Relaxed crystal structures

Tl2Ba2CuO6 (I4/mmm), relaxed in PBEsol:
{"group": "I4/mmm", "cell": {"a": 3.828, "c": 23.418}, "sites": [["Cu", "2a", 0, 0, 0], ["Ba", "4e", 0, 0, 0.419], ["Tl", "4e", 0, 0, 0.2016], ["O", "4c", 0, 0.5, 0], ["O", "4e", 0, 0, 0.1161], ["O", "4e", 0, 0, 0.2893]]}

Ba2CaCu2O6 (I4/mmm), relaxed in r2SCAN:
{"group": "I4/mmm", "cell": {"a": 3.897, "c": 20.055}, "sites": [["Ca", "2a", 0, 0, 0], ["Ba", "4e", 0, 0, 0.1759], ["Cu", "4e", 0, 0, 0.5894], ["O", "8g", 0, 0.5, 0.0757], ["O", "4e", 0, 0, 0.6877]]}

Tl2Ba2AgO6 (I4/mmm), relaxed in r2SCAN:
{"group": "I4/mmm", "cell": {"a": 4.079, "c": 22.925}, "sites": [["Ag", "2a", 0, 0, 0], ["Ba", "4e", 0, 0, 0.4178], ["Tl", "4e", 0, 0, 0.2032], ["O", "4c", 0, 0.5, 0], ["O", "4e", 0, 0, 0.1165], ["O", "4e", 0, 0, 0.2914]]}

Y2BiTh2O6 (I4/mmm), relaxed in r2SCAN:
{"group": "I4/mmm", "cell": {"a": 3.924, "c": 24.7}, "sites": [["Bi", "2a", 0, 0, 0], ["Y", "4e", 0, 0, 0.4082], ["Th", "4e", 0, 0, 0.1929], ["O", "8g", 0, 0.5, 0.1362], ["O", "4d", 0, 0.5, 0.25]]}

PbY2Th2O6 (I4/mmm), relaxed in r2SCAN:
{"group": "I4/mmm", "cell": {"a": 3.911, "c": 25.262}, "sites": [["Pb", "2a", 0, 0, 0], ["Y", "4e", 0, 0, 0.405], ["Th", "4e", 0, 0, 0.194], ["O", "8g", 0, 0.5, 0.1385], ["O", "4d", 0, 0.5, 0.25]]}

AgPb2Hg2O6 (C2/m), relaxed in r2SCAN:
{"group": "C2/m", "cell": {"a": 6.177, "b": 10.375, "c": 6.887, "beta": 112.47}, "sites": [["Pb", "4g", 0, 0.338, 0], ["Ag", "2d", 0.5, 0, 0.5], ["Hg", "4h", 0, 0.1893, 0.5], ["O", "4i", 0.5169, 0, 0.2097], ["O", "8j", 0.8852, 0.1952, 0.1864]]}

TlY2Th2O6 (I4/mmm), relaxed in r2SCAN:
{"group": "I4/mmm", "cell": {"a": 3.936, "c": 24.392}, "sites": [["Tl", "2a", 0, 0, 0], ["Y", "4e", 0, 0, 0.4098], ["Th", "4e", 0, 0, 0.1922], ["O", "8g", 0, 0.5, 0.1349], ["O", "4d", 0, 0.5, 0.25]]}

PbSc2Zr2O6 (I4/mmm), relaxed in r2SCAN:
{"group": "I4/mmm", "cell": {"a": 3.598, "c": 23.655}, "sites": [["Pb", "2a", 0, 0, 0], ["Sc", "4e", 0, 0, 0.4003], ["Zr", "4e", 0, 0, 0.1961], ["O", "8g", 0, 0.5, 0.1426], ["O", "4d", 0, 0.5, 0.25]]}

PbAc2Th2O6 (I4/mmm), relaxed in PBEsol:
{"group": "I4/mmm", "cell": {"a": 3.983, "c": 26.691}, "sites": [["Pb", "2a", 0, 0, 0], ["Ac", "4e", 0, 0, 0.4039], ["Th", "4e", 0, 0, 0.1984], ["O", "8g", 0, 0.5, 0.1469], ["O", "4d", 0, 0.5, 0.25]]}

Tl2Sr2CuO6 (I4/mmm), relaxed in r2SCAN:
{"group": "I4/mmm", "cell": {"a": 3.758, "c": 22.643}, "sites": [["Cu", "2a", 0, 0, 0], ["Sr", "4e", 0, 0, 0.4223], ["Tl", "4e", 0, 0, 0.1996], ["O", "4c", 0, 0.5, 0], ["O", "4e", 0, 0, 0.1102], ["O", "4e", 0, 0, 0.2919]]}

Sr2Bi2CuO6 (I4/mmm), relaxed in r2SCAN:
{"group": "I4/mmm", "cell": {"a": 3.642, "c": 25.443}, "sites": [["Cu", "2a", 0, 0, 0], ["Sr", "4e", 0, 0, 0.428], ["Bi", "4e", 0, 0, 0.1844], ["O", "4c", 0, 0.5, 0], ["O", "4e", 0, 0, 0.1045], ["O", "4e", 0, 0, 0.3189]]}
